Relaxed structures: Im-3m Na(110) on P6/mmm BaAg5(11-21)

9 cells of Na(110) on 2 of BaAg5(11-21), with [1-12] along [1-100]; the film is strained by −0.7% and −1.5% in the plane and +1.3% along its normal. The learned potential PET-MAD placed the film on the substrate, for up to three pairs of terminations. DFT then relaxed up to 6 Å on each side of the interface, with the rest of the substrate held and the rest of the film rigid, and the same atoms of each slab alone.

The interface (Ag50Ba10Na36), relaxed in r2SCAN+rVV10:
96
Lattice="6.8911 7.369 0 -7.8801 7.369 0 0 0 35.84" pbc="T T F"
Ag 0.404 6.526 6.861
Ag -0.091 13.895 6.861
Ba 2.898 4.193 7.455
Ba 2.404 11.562 7.455
Ag 0.523 1.746 7.745
Ag -2.204 6.731 7.742
Ag 5.182 6.731 7.742
Ag 0.028 9.115 7.745
Ag -0.795 4.251 7.795
Ag -4.792 7.875 7.794
Ag 2.594 7.875 7.794
Ag -1.29 11.62 7.795
Ag -2.527 9.267 8.898
Ag 4.859 9.267 8.898
Ag 0.277 3.178 10.182
Ag -2.326 4.393 10.164
Ag -3.646 6.88 10.184
Ba 0.038 6.87 10.178
Ag 3.739 6.88 10.184
Ag -5.033 9.398 10.162
Ag 2.353 9.398 10.162
Ag -0.217 10.547 10.182
Ag -2.82 11.762 10.164
Ba -0.456 14.239 10.178
Ag 2.535 4.533 11.374
Ag 2.041 11.902 11.374
Ba -2.297 2.148 12.606
Ag 1.396 2.148 12.606
Ag 0 4.604 12.606
Ag -2.544 5.833 12.606
Ag 4.841 5.833 12.606
Ag -5.089 7.061 12.606
Ag 2.297 7.061 12.606
Ba -2.791 9.517 12.606
Ag 0.901 9.517 12.606
Ag -0.494 11.973 12.606
Ag -0.265 7.141 13.815
Ag -7.636 7.156 13.82
Ag -0.06 2.36 14.977
Ag -1.47 4.79 15.047
Ag 4.574 7.248 15.046
Ag -2.853 7.267 15.03
Ag 2.026 8.461 15.046
Ag -0.537 9.689 15.012
Ag -1.915 12.158 15.031
Ba -5.127 4.795 15.088
Ba 2.296 4.768 15.086
Ag -5.362 8.519 15.093
Ag -3.067 9.797 16.308
Ag 4.3 9.785 16.257
Ba -0.492 7.276 17.308
Ba -7.788 7.462 17.343
Ag -0.276 3.714 17.444
Ag -0.758 11.105 17.429
Ag 4.6 5.012 17.507
Ag 3.206 7.449 17.544
Ag 1.727 9.871 17.504
Ag -2.934 4.889 17.558
Ag -4.148 7.439 17.585
Ag 2.346 2.62 17.665
Na 2.252 5.178 19.348
Na 4.032 9.785 19.432
Na 1.229 12.166 19.463
Na -2.617 10.123 19.561
Na -0.024 3.376 20.348
Na -2.564 6.182 20.251
Na 5.193 6.423 20.258
Na -5.412 8.378 20.29
Na 1.088 8.499 20.286
Na 2.824 3.43 22.935
Na 0.165 5.854 22.942
Na -2.843 3.884 22.978
Na 3.34 7.379 23.029
Na -2.396 8.336 22.999
Na -0.249 1.363 23.053
Na -5.449 6.363 23.066
Na -1.805 12.186 23.073
Na 0.802 9.956 23.187
Na 0.013 3.657 25.986
Na 3.186 5.294 25.986
Na -2.613 6.113 25.986
Na 6.359 6.932 25.986
Na 0.559 7.75 25.986
Na -5.24 8.569 25.986
Na 3.732 9.388 25.986
Na -2.067 10.207 25.986
Na 1.105 11.844 25.986
Na -0.259 1.614 28.978
Na 2.913 3.251 28.978
Na -2.886 4.07 28.978
Na 0.286 5.708 28.978
Na -5.513 6.526 28.978
Na 3.459 7.345 28.978
Na -2.34 8.164 28.978
Na 0.832 9.802 28.978
Na -1.794 12.258 28.978

The strained slab of Im-3m Na(110) alone (Na36), relaxed in r2SCAN+rVV10:
36
Lattice="6.8911 7.369 0 -7.8801 7.369 0 0 0 22.4" pbc="T T F"
Na 0.011 3.665 6.71
Na 3.184 5.303 6.71
Na -2.615 6.121 6.71
Na 6.356 6.94 6.71
Na 0.557 7.759 6.71
Na -5.242 8.578 6.71
Na 3.73 9.396 6.71
Na -2.07 10.215 6.71
Na 1.103 11.853 6.71
Na -0.262 1.618 9.705
Na 2.911 3.256 9.705
Na -2.888 4.074 9.705
Na 0.284 5.712 9.705
Na -5.515 6.531 9.705
Na 3.457 7.349 9.705
Na -2.342 8.168 9.705
Na 0.83 9.806 9.705
Na -1.797 12.262 9.705
Na 0.012 3.66 12.697
Na 3.185 5.297 12.697
Na -2.614 6.116 12.697
Na 6.357 6.935 12.697
Na 0.558 7.753 12.697
Na -5.241 8.572 12.697
Na 3.731 9.391 12.697
Na -2.068 10.21 12.697
Na 1.104 11.847 12.697
Na -0.261 1.617 15.69
Na 2.912 3.254 15.69
Na -2.887 4.073 15.69
Na 0.285 5.711 15.69
Na -5.514 6.529 15.69
Na 3.458 7.348 15.69
Na -2.341 8.167 15.69
Na 0.831 9.805 15.69
Na -1.795 12.261 15.69

The interface (Ag50Ba10Na36), relaxed in r2SCAN+rVV10:
96
Lattice="6.8911 7.369 0 -7.8801 7.369 0 0 0 35.84" pbc="T T F"
Ba -2.299 9.052 7.091
Ba 5.087 9.052 7.091
Ag 0.673 4.143 7.257
Ag -2.025 5.323 7.337
Ag -4.585 6.421 7.26
Ag 2.801 6.421 7.26
Ag -5.941 9.03 7.337
Ag 1.445 9.03 7.337
Ag 0.179 11.512 7.257
Ag -2.519 12.692 7.337
Ag 0.287 6.636 8.467
Ag -0.208 14.005 8.467
Ag 0.469 1.773 9.713
Ag -0.865 4.26 9.69
Ba 2.823 4.265 9.705
Ag -2.231 6.783 9.712
Ag 5.154 6.783 9.712
Ag -4.802 7.947 9.687
Ag 2.584 7.947 9.687
Ag -0.025 9.142 9.713
Ag -1.36 11.629 9.69
Ba 2.328 11.634 9.705
Ag -2.563 9.3 10.891
Ag 4.823 9.3 10.891
Ag 0.247 3.222 12.137
Ag -2.297 4.45 12.137
Ba -7.386 6.907 12.137
Ag -3.693 6.907 12.137
Ba 0 6.907 12.137
Ag 3.693 6.907 12.137
Ag -5.089 9.363 12.137
Ag 2.297 9.363 12.137
Ag -0.247 10.591 12.137
Ag -2.792 11.819 12.137
Ag -4.853 4.542 13.365
Ag 2.534 4.536 13.366
Ag -0.055 4.622 14.549
Ag 2.239 7.103 14.505
Ag -0.541 12.02 14.543
Ag 1.342 2.175 14.605
Ag -2.582 5.883 14.579
Ag 4.819 5.909 14.618
Ag -5.124 7.107 14.581
Ba -2.833 9.545 14.583
Ag 0.829 9.536 14.556
Ba 4.609 9.486 14.584
Ag -0.295 7.119 15.805
Ag -7.635 7.181 15.848
Ba 2.323 4.816 16.873
Ba 1.805 12.073 16.89
Ag -1.471 4.786 17.018
Ag 1.966 8.416 16.969
Ag -0.606 9.615 17.003
Ag -2.832 7.304 17.08
Ag -5.364 8.536 17.077
Ag -1.827 12.189 17.05
Ag -0.054 2.32 17.164
Ag 4.658 7.274 17.234
Ag 4.113 9.895 17.895
Ag -3.174 9.991 18.065
Na -0.472 6.897 19.042
Na -7.257 7.018 19.014
Na -0.424 10.41 19.817
Na 2.014 3.086 19.918
Na 4.817 5.25 19.863
Na 2.651 8.106 19.862
Na -3.14 4.631 20.039
Na -3.842 7.925 19.978
Na -1.081 2.069 20.155
Na 0.226 12.479 22.542
Na 2.251 5.664 22.632
Na -0.348 8.114 22.684
Na -3.005 10.525 22.727
Na 2.779 9.911 22.844
Na -0.833 4.156 22.854
Na 5.331 7.326 22.86
Na -6.239 8.863 22.888
Na -3.47 6.519 23.049
Na -1.199 2.028 25.739
Na 1.974 3.666 25.739
Na -3.825 4.485 25.739
Na -0.653 6.122 25.739
Na -6.452 6.941 25.739
Na 2.52 7.76 25.739
Na -3.279 8.579 25.739
Na -0.107 10.216 25.739
Na -2.734 12.672 25.739
Na -0.926 4.079 28.732
Na 2.247 5.717 28.732
Na -3.552 6.536 28.732
Na 5.42 7.354 28.732
Na -0.38 8.173 28.732
Na -6.179 8.992 28.732
Na 2.793 9.811 28.732
Na -3.006 10.63 28.732
Na 0.166 12.267 28.732
